Relaxed crystal structures

Sr2Pd2Al (Fdd2), relaxed in PBE:
{"group": "Fdd2", "cell": {"a": 10.449, "b": 15.798, "c": 6.087}, "sites": [["Sr", "16b", 0.0823, 0.2007, 0], ["Pd", "16b", 0.0896, 0.1282, 0.4915], ["Al", "8a", 0, 0, 0.2764]]}

Pd2Al (Pnma), relaxed in PBE:
{"group": "Pnma", "cell": {"a": 5.477, "b": 4.095, "c": 7.875}, "sites": [["Pd", "4c", 0.8345, 0.25, 0.0664], ["Pd", "4c", 0.9581, 0.25, 0.7111], ["Al", "4c", 0.3029, 0.25, 0.1058]]}

Y6Pd2Al (Immm), relaxed in PBE:
{"group": "Immm", "cell": {"a": 9.469, "b": 9.721, "c": 10.356}, "sites": [["Y", "8n", 0.2851, 0.1807, 0], ["Y", "8m", 0.299, 0, 0.3284], ["Y", "8l", 0, 0.1932, 0.2383], ["Pd", "4j", 0.5, 0, 0.1327], ["Pd", "4g", 0, 0.3402, 0], ["Al", "2c", 0.5, 0.5, 0], ["Al", "2a", 0, 0, 0]]}

Pd5AlI2 (I4/mmm), relaxed in PBE:
{"group": "I4/mmm", "cell": {"a": 4.112, "c": 21.082}, "sites": [["Al", "2a", 0, 0, 0], ["Pd", "2b", 0, 0, 0.5], ["Pd", "8g", 0, 0.5, 0.0827], ["I", "4e", 0, 0, 0.3292]]}

Pd9Al (Cmmm), relaxed in PBE:
{"group": "Cmmm", "cell": {"a": 3.946, "b": 19.532, "c": 3.926}, "sites": [["Al", "2a", 0, 0, 0], ["Pd", "2c", 0.5, 0, 0.5], ["Pd", "4i", 0, 0.4038, 0], ["Pd", "4j", 0, 0.0961, 0.5], ["Pd", "4i", 0, 0.1992, 0], ["Pd", "4j", 0, 0.3016, 0.5]]}

RhPd8Al (Cmmm), relaxed in PBE:
{"group": "Cmmm", "cell": {"a": 3.919, "b": 19.62, "c": 3.904}, "sites": [["Al", "2a", 0, 0, 0], ["Rh", "2c", 0.5, 0, 0.5], ["Pd", "4i", 0, 0.4049, 0], ["Pd", "4j", 0, 0.0951, 0.5], ["Pd", "4i", 0, 0.199, 0], ["Pd", "4j", 0, 0.302, 0.5]]}

NiPd8Al (Cmmm), relaxed in PBE:
{"group": "Cmmm", "cell": {"a": 3.956, "b": 18.802, "c": 3.951}, "sites": [["Al", "2a", 0, 0, 0], ["Ni", "2c", 0.5, 0, 0.5], ["Pd", "4i", 0, 0.4104, 0], ["Pd", "4j", 0, 0.0898, 0.5], ["Pd", "4i", 0, 0.1973, 0], ["Pd", "4j", 0, 0.3033, 0.5]]}

Pd8Al (I4/mmm), relaxed in PBE:
{"group": "I4/mmm", "cell": {"a": 8.342, "c": 3.905}, "sites": [["Al", "2a", 0, 0, 0], ["Pd", "8h", 0.3366, 0.3366, 0], ["Pd", "8i", 0.3299, 0, 0]]}

Pd7Al (Fm-3m), relaxed in PBE:
{"group": "Fm-3m", "cell": {"a": 7.843}, "sites": [["Al", "4a", 0, 0, 0], ["Pd", "4b", 0.5, 0.5, 0.5], ["Pd", "24d", 0, 0.25, 0.25]]}

Pd6PtAl (Fm-3m), relaxed in PBE:
{"group": "Fm-3m", "cell": {"a": 7.847}, "sites": [["Al", "4a", 0, 0, 0], ["Pt", "4b", 0.5, 0.5, 0.5], ["Pd", "24d", 0, 0.25, 0.25]]}

TiPdAl (Cmcm), relaxed in PBE:
{"group": "Cmcm", "cell": {"a": 5.272, "b": 8.736, "c": 8.278}, "sites": [["Ti", "8f", 0, 0.3364, 0.0616], ["Al", "4a", 0, 0, 0], ["Al", "4c", 0, 0.8191, 0.25], ["Pd", "8g", 0.2521, 0.0794, 0.25]]}
